Relaxed structures: Re(0001) on SrMoO4(112) (scheelite structure)

The metal film is strained to fit the substrate, and the learned potential PET-MAD placed it. DFT then relaxed the substrate's upper half and the film's two nearest planes, with the rest of the film rigid.

The substrate's slab alone (12 Mo, 48 O and 12 Sr atoms), relaxed in r2SCAN+rVV10:
72
Lattice="0 7.0613 0 -15.2301 0 0 0 0 28.8887" pbc="T T F"
O -9.287 6.29 5.5
O -1.672 6.29 5.5
O -8.986 2.441 6.338
O -1.371 2.441 6.338
O -14.765 4.608 6.568
O -7.15 4.608 6.568
O -13.71 1.98 6.823
O -6.095 1.98 6.823
Sr -11.322 2.868 7.239
Sr -3.707 2.868 7.239
Mo -15.159 3.004 7.159
Mo -7.544 3.004 7.159
Mo -9.571 6.493 7.163
Mo -1.956 6.493 7.163
O -11.066 0.44 7.301
O -3.451 0.44 7.301
Sr -13.449 6.58 7.258
Sr -5.834 6.58 7.258
O -10.024 4.9 7.852
O -2.409 4.9 7.852
O -8.104 0.089 7.988
O -0.489 0.089 7.988
O -12.916 4.401 8.649
O -5.301 4.401 8.649
O -7.912 3.024 8.914
O -0.297 3.024 8.914
O -12.864 0.282 9.538
O -5.249 0.282 9.538
O -11.057 2.499 9.691
O -3.442 2.499 9.691
O -9.989 6.943 10.152
O -2.374 6.943 10.152
Mo -11.423 0.902 10.372
Sr -7.615 0.902 10.372
Mo -3.808 0.902 10.372
Sr 0 0.902 10.372
Mo -13.326 4.433 10.372
Sr -9.519 4.433 10.372
Mo -5.711 4.433 10.372
Sr -1.904 4.433 10.372
O -14.746 5.461 10.598
O -7.131 5.461 10.598
O -13.69 2.84 11.068
O -6.075 2.84 11.068
O -11.883 5.052 11.204
O -4.268 5.052 11.204
O -9.222 2.312 11.831
O -1.607 2.312 11.831
O -11.832 0.934 12.095
O -4.216 0.934 12.095
O -9.023 5.247 12.755
O -1.408 5.247 12.755
O -14.722 0.436 12.896
O -7.106 0.436 12.896
Sr -13.424 2.469 13.512
Sr -5.809 2.469 13.512
O -13.678 4.898 13.453
O -6.063 4.898 13.453
Sr -11.295 5.816 13.484
Sr -3.68 5.816 13.484
Mo -9.588 2.331 13.586
Mo -1.973 2.331 13.586
Mo -15.174 5.905 13.585
Mo -7.559 5.905 13.585
O -11.036 3.356 13.923
O -3.421 3.356 13.923
O -9.982 0.728 14.176
O -2.367 0.728 14.176
O -8.147 2.893 14.406
O -0.532 2.893 14.406
O -7.85 6.108 15.246
O -0.235 6.108 15.246

The strained film alone (68 Re atoms), relaxed in r2SCAN+rVV10:
68
Lattice="0 7.0613 0 -15.2301 0 0 0 0 28.8887" pbc="T T F"
Re -2.557 0.064 17.436
Re -5.245 0.48 17.436
Re -7.933 0.895 17.436
Re -10.62 1.31 17.436
Re -13.308 1.726 17.436
Re -0.766 2.141 17.436
Re -3.453 2.556 17.436
Re -6.141 2.972 17.436
Re -8.829 3.387 17.436
Re -11.516 3.803 17.436
Re -14.204 4.218 17.436
Re -1.661 4.633 17.436
Re -4.349 5.049 17.436
Re -7.037 5.464 17.436
Re -9.724 5.879 17.436
Re -12.412 6.295 17.436
Re -15.1 6.71 17.436
Re -13.621 0.199 19.561
Re -1.079 0.614 19.561
Re -3.767 1.03 19.561
Re -6.454 1.445 19.561
Re -9.142 1.861 19.561
Re -11.83 2.276 19.561
Re -14.517 2.691 19.561
Re -1.975 3.107 19.561
Re -4.662 3.522 19.561
Re -7.35 3.937 19.561
Re -10.038 4.353 19.561
Re -12.725 4.768 19.561
Re -0.183 5.184 19.561
Re -2.871 5.599 19.561
Re -5.558 6.014 19.561
Re -8.246 6.43 19.561
Re -10.934 6.845 19.561
Re -2.553 0.066 21.88
Re -5.241 0.481 21.88
Re -7.929 0.897 21.88
Re -10.616 1.312 21.88
Re -13.304 1.728 21.88
Re -0.762 2.143 21.88
Re -3.449 2.558 21.88
Re -6.137 2.974 21.88
Re -8.825 3.389 21.88
Re -11.512 3.804 21.88
Re -14.2 4.22 21.88
Re -1.658 4.635 21.88
Re -4.345 5.051 21.88
Re -7.033 5.466 21.88
Re -9.721 5.881 21.88
Re -12.408 6.297 21.88
Re -15.096 6.712 21.88
Re -13.603 0.204 24.105
Re -1.06 0.62 24.105
Re -3.748 1.035 24.105
Re -6.436 1.451 24.105
Re -9.123 1.866 24.105
Re -11.811 2.281 24.105
Re -14.499 2.697 24.105
Re -1.956 3.112 24.105
Re -4.644 3.527 24.105
Re -7.331 3.943 24.105
Re -10.019 4.358 24.105
Re -12.707 4.774 24.105
Re -0.164 5.189 24.105
Re -2.852 5.604 24.105
Re -5.54 6.02 24.105
Re -8.227 6.435 24.105
Re -10.915 6.85 24.105
